Relaxed structures: R-3c AlF3(11-20) on Cmc21 BaZnF4(010)

2 cells of AlF3(11-20) on 3 of BaZnF4(010), with [2-201] along [10-1]; the film is strained by +4.1% and +1.3% in the plane and +0.1% along its normal. The learned potential PET-MAD placed the film on the substrate, for up to three pairs of terminations. DFT then relaxed up to 6 Å on each side of the interface, with the rest of the substrate held and the rest of the film rigid, and the same atoms of each slab alone.

The interface (32 Al, 18 Ba, 168 F and 18 Zn atoms), relaxed in r2SCAN+rVV10:
236
Lattice="4.2128 5.7647 0 -8.4256 5.7647 0 0 0 53.76" pbc="T T F"
F -6.321 4.337 6.826
F -2.108 4.337 6.826
F 2.104 4.337 6.826
F -2.107 1.526 7.254
F -6.319 7.291 7.254
F -2.107 7.291 7.254
Ba -4.216 2.943 7.766
Ba -0.003 2.943 7.766
Ba -4.216 8.707 7.766
Zn -6.32 5.641 8.265
Zn -2.107 5.641 8.265
Zn 2.106 5.641 8.265
F -4.212 5.594 8.52
F 0.001 5.594 8.52
F -4.212 11.359 8.52
F -2.105 3.821 9.351
F 2.108 3.821 9.351
F -2.105 9.586 9.351
F -6.318 6.627 10.013
F -2.105 6.627 10.013
F 2.107 6.627 10.013
F 0.001 2.649 10.754
F -4.212 8.413 10.754
F 0.001 8.413 10.754
Zn -2.106 2.677 10.949
Zn -6.319 8.441 10.949
Zn -2.106 8.441 10.949
Ba -4.213 5.754 11.729
Ba 0 5.754 11.729
Ba -4.213 11.519 11.729
F -2.106 4.236 12.118
F 2.106 4.236 12.118
F -2.106 10.001 12.118
F -2.106 1.475 12.523
F -6.319 7.24 12.523
F -2.106 7.24 12.523
F -4.213 4.358 13.95
F 0 4.358 13.95
F -4.213 10.122 13.95
F 0 1.354 14.354
F -4.213 7.119 14.354
F 0 7.119 14.354
Ba -2.106 2.872 14.744
Ba -6.319 8.636 14.744
Ba -2.106 8.636 14.744
Zn -4.213 5.557 15.537
Zn 0 5.557 15.537
Zn -4.213 11.321 15.537
F -6.319 5.519 15.71
F -2.106 5.519 15.71
F 2.106 5.519 15.71
F -4.213 3.696 16.418
F 0 3.696 16.418
F -4.213 9.46 16.418
F 0 0.813 17.218
F -4.213 6.578 17.218
F 0 6.578 17.218
F -2.106 2.636 17.927
F -6.319 8.401 17.927
F -2.106 8.401 17.927
Zn 0 2.674 18.1
Zn -4.213 8.439 18.1
Zn 0 8.439 18.1
Ba -6.319 5.754 18.892
Ba -2.106 5.754 18.892
Ba 2.106 5.754 18.892
F -4.213 4.236 19.282
F 0 4.236 19.282
F -4.213 10.001 19.282
F 0 1.475 19.686
F -4.213 7.24 19.686
F 0 7.24 19.686
F -6.319 4.358 21.113
F -2.106 4.358 21.113
F 2.106 4.358 21.113
F -6.319 7.119 21.518
F -2.106 7.119 21.518
F 2.106 7.119 21.518
Ba 0.008 2.872 21.937
Ba -4.228 8.604 21.967
Ba -0.013 8.556 21.987
Zn 2.112 5.547 22.672
Zn -6.315 5.572 22.677
Zn -2.107 5.586 22.656
F 0.016 5.623 22.744
F -4.215 5.478 22.774
F -4.184 11.277 22.781
F 2.047 3.74 23.563
F -2.108 7.052 24.009
F -2.085 9.795 24.05
F -1.943 4.184 24.052
F -6.25 6.723 24.326
F 2.146 6.722 24.265
F -0.039 2.512 24.909
F -3.894 2.707 24.895
F -4.332 8.556 25.009
Zn -6.401 8.419 25.443
Zn -2.426 8.384 25.517
Zn -1.964 2.636 25.609
Ba -4.208 5.272 25.6
Ba -0.095 5.8 25.571
Ba -4.234 11.398 25.608
F 1.989 4.394 26.107
F -2.305 6.802 26.5
F -2.016 4.189 26.886
F -2.328 9.757 26.936
F 2.116 6.879 26.962
F -6.106 7.097 26.964
F -0.058 2.976 27.497
F 0.023 7.896 27.475
F -4.254 5.675 27.928
F -4.369 10.848 27.901
F 0.051 5.468 28.154
F -4.17 8.318 28.177
Al -1.017 3.981 28.546
Al -5.264 6.891 28.645
Al 1.068 7.017 28.562
Al -3.209 9.822 28.672
F -2.132 2.655 29.008
F -6.416 5.525 29.069
F -2.101 5.12 29.472
F 2.142 5.906 29.504
F -6.359 8.026 29.487
F -2.022 8.766 29.473
F -0.007 3.681 29.983
F 0.019 7.307 29.975
F -4.252 6.659 30.118
F -4.19 10.046 30.155
F 0.018 1.142 30.577
F -4.189 4.073 30.577
Al -3.134 5.511 30.945
Al 1.052 2.602 30.957
Al 3.158 5.483 30.97
Al -1.028 8.395 30.953
F 2.066 4.072 31.34
F -2.075 6.947 31.312
F -2.066 4.437 31.934
F 2.1 6.573 31.944
F -6.29 7.312 31.939
F -2.108 9.458 31.936
F 0.008 2.965 32.381
F -4.161 5.858 32.408
F 0.007 8.023 32.381
F -4.241 10.911 32.427
F 0.018 5.497 32.979
F -4.196 8.381 32.973
Al -1.038 4.059 33.368
Al -5.251 6.942 33.368
Al 1.068 6.94 33.371
Al -3.145 9.822 33.371
F -2.094 2.617 33.771
F -6.306 5.499 33.771
F -2.091 5.14 34.361
F 2.122 5.859 34.352
F -6.304 8.022 34.361
F -2.09 8.741 34.352
F 0.013 3.696 34.784
F -4.2 6.578 34.784
F 0.019 7.295 34.787
F -4.194 10.177 34.787
F 0.018 1.177 35.367
F -4.195 4.059 35.367
Al 1.068 2.616 35.772
Al -3.145 5.499 35.772
Al 3.175 5.5 35.769
Al -1.038 8.383 35.769
F 2.119 4.058 36.172
F -2.094 6.94 36.172
F -2.091 4.418 36.754
F 2.121 6.581 36.763
F -6.303 7.3 36.754
F -2.092 9.463 36.763
F 0.019 2.971 37.188
F -4.194 5.854 37.188
F 0.013 8.019 37.185
F -4.2 10.902 37.185
F 0.018 5.501 37.768
F -4.195 8.383 37.768
Al -1.038 4.059 38.17
Al -5.251 6.942 38.17
Al 1.068 6.94 38.173
Al -3.145 9.822 38.173
F -2.094 2.617 38.573
F -6.306 5.499 38.573
F -2.091 5.14 39.164
F 2.122 5.859 39.155
F -6.304 8.022 39.164
F -2.09 8.741 39.155
F 0.013 3.696 39.586
F -4.2 6.578 39.586
F 0.019 7.295 39.589
F -4.194 10.177 39.589
F 0.018 1.177 40.169
F -4.195 4.059 40.169
Al 1.068 2.616 40.575
Al -3.145 5.499 40.575
Al 3.175 5.5 40.572
Al -1.038 8.383 40.572
F 2.119 4.058 40.975
F -2.094 6.94 40.975
F -2.067 4.433 41.568
F 2.095 6.571 41.556
F -6.28 7.316 41.568
F -2.118 9.453 41.556
F 0.056 2.984 42.022
F -4.157 5.867 42.022
F -0.028 8.015 42.02
F -4.24 10.898 42.02
F 0.011 5.501 42.645
F -4.202 8.384 42.645
Al -1.028 4.04 42.993
Al -5.241 6.922 42.993
Al 1.06 6.958 42.988
Al -3.153 9.841 42.988
F -2.086 2.613 43.329
F -6.299 5.496 43.329
F -2.067 5.069 44.006
F 2.105 5.912 43.977
F -6.28 7.951 44.006
F -2.108 8.795 43.977
F -0.073 3.669 44.489
F -4.285 6.551 44.489
F 0.117 7.328 44.493
F -4.096 10.21 44.493
F 0.033 1.164 44.814
F -4.18 4.046 44.814
Al 1.066 2.603 45.34
Al -3.147 5.485 45.34
Al 3.172 5.518 45.325
Al -1.04 8.4 45.325
F 2.138 4.048 45.593
F -2.075 6.931 45.593
F 2.908 6.117 46.83
F -1.305 8.999 46.83
F 1.178 2.099 46.896
F -3.035 4.981 46.896

The strained slab of R-3c AlF3(11-20) alone (32 Al and 96 F atoms), relaxed in r2SCAN+rVV10:
128
Lattice="4.2128 5.7647 0 -8.4256 5.7647 0 0 0 33.6" pbc="T T F"
F -0.702 3.361 6.995
F -4.984 6.286 6.969
F 0.796 7.591 6.97
F -3.502 10.528 7.01
F 0.017 5.494 8.184
F -4.197 8.38 8.183
Al -1.017 4.021 8.458
Al -5.247 6.918 8.455
Al 1.063 6.958 8.455
Al -3.168 9.854 8.464
F -2.086 2.609 8.986
F -6.309 5.501 8.982
F -2.183 5.091 9.282
F 2.218 5.887 9.289
F -6.402 7.989 9.288
F -1.997 8.782 9.281
F 0.036 3.644 9.816
F -4.177 6.52 9.796
F -0.005 7.356 9.797
F -4.218 10.224 9.825
F 0.015 1.17 10.466
F -4.198 4.057 10.463
Al 1.079 2.595 10.796
Al -3.132 5.479 10.785
Al 3.161 5.513 10.797
Al -1.05 8.398 10.787
F 2.118 4.055 11.148
F -2.092 6.939 11.129
F -2.046 4.432 11.763
F 2.076 6.567 11.762
F -6.263 7.309 11.766
F -2.135 9.447 11.762
F 0.047 2.987 12.229
F -4.165 5.877 12.219
F -0.022 7.998 12.225
F -4.232 10.886 12.23
F 0.018 5.495 12.821
F -4.198 8.38 12.821
Al -1.037 4.057 13.204
Al -5.25 6.939 13.204
Al 1.07 6.937 13.207
Al -3.143 9.82 13.207
F -2.092 2.614 13.607
F -6.305 5.497 13.607
F -2.09 5.137 14.197
F 2.124 5.856 14.189
F -6.303 8.02 14.197
F -2.089 8.739 14.189
F 0.014 3.693 14.62
F -4.199 6.575 14.62
F 0.02 7.292 14.623
F -4.193 10.175 14.623
F 0.019 1.174 15.203
F -4.194 4.057 15.203
Al 1.07 2.614 15.608
Al -3.143 5.496 15.608
Al 3.176 5.498 15.605
Al -1.037 8.38 15.605
F 2.121 4.055 16.008
F -2.092 6.938 16.008
F -2.089 4.415 16.59
F 2.123 6.579 16.599
F -6.302 7.298 16.59
F -2.09 9.461 16.599
F 0.02 2.969 17.024
F -4.193 5.851 17.024
F 0.014 8.017 17.021
F -4.199 10.899 17.021
F 0.019 5.498 17.605
F -4.194 8.38 17.605
Al -1.037 4.057 18.007
Al -5.25 6.939 18.007
Al 1.07 6.937 18.009
Al -3.143 9.82 18.009
F -2.092 2.614 18.41
F -6.305 5.497 18.41
F -2.09 5.137 19
F 2.124 5.856 18.991
F -6.303 8.02 19
F -2.089 8.739 18.991
F 0.014 3.693 19.422
F -4.199 6.575 19.422
F 0.02 7.292 19.426
F -4.193 10.175 19.426
F 0.019 1.174 20.006
F -4.194 4.057 20.006
Al 1.07 2.614 20.411
Al -3.143 5.496 20.411
Al 3.176 5.498 20.408
Al -1.037 8.38 20.408
F 2.121 4.055 20.811
F -2.092 6.938 20.811
F -2.065 4.431 21.404
F 2.096 6.568 21.392
F -6.278 7.313 21.404
F -2.117 9.451 21.392
F 0.057 2.982 21.858
F -4.156 5.864 21.858
F -0.026 8.013 21.856
F -4.239 10.895 21.856
F 0.012 5.499 22.482
F -4.201 8.381 22.482
Al -1.027 4.037 22.829
Al -5.24 6.92 22.829
Al 1.062 6.956 22.824
Al -3.151 9.838 22.824
F -2.084 2.611 23.165
F -6.297 5.493 23.165
F -2.066 5.066 23.842
F 2.106 5.91 23.814
F -6.278 7.949 23.842
F -2.107 8.792 23.814
F -0.071 3.666 24.326
F -4.284 6.549 24.326
F 0.118 7.325 24.329
F -4.095 10.208 24.329
F 0.034 1.161 24.65
F -4.178 4.044 24.65
Al 1.068 2.6 25.177
Al -3.145 5.483 25.177
Al 3.174 5.515 25.161
Al -1.039 8.398 25.161
F 2.14 4.046 25.429
F -2.073 6.928 25.429
F 1.179 2.096 26.733
F -3.034 4.979 26.733
F 2.909 6.114 26.666
F -1.304 8.996 26.666
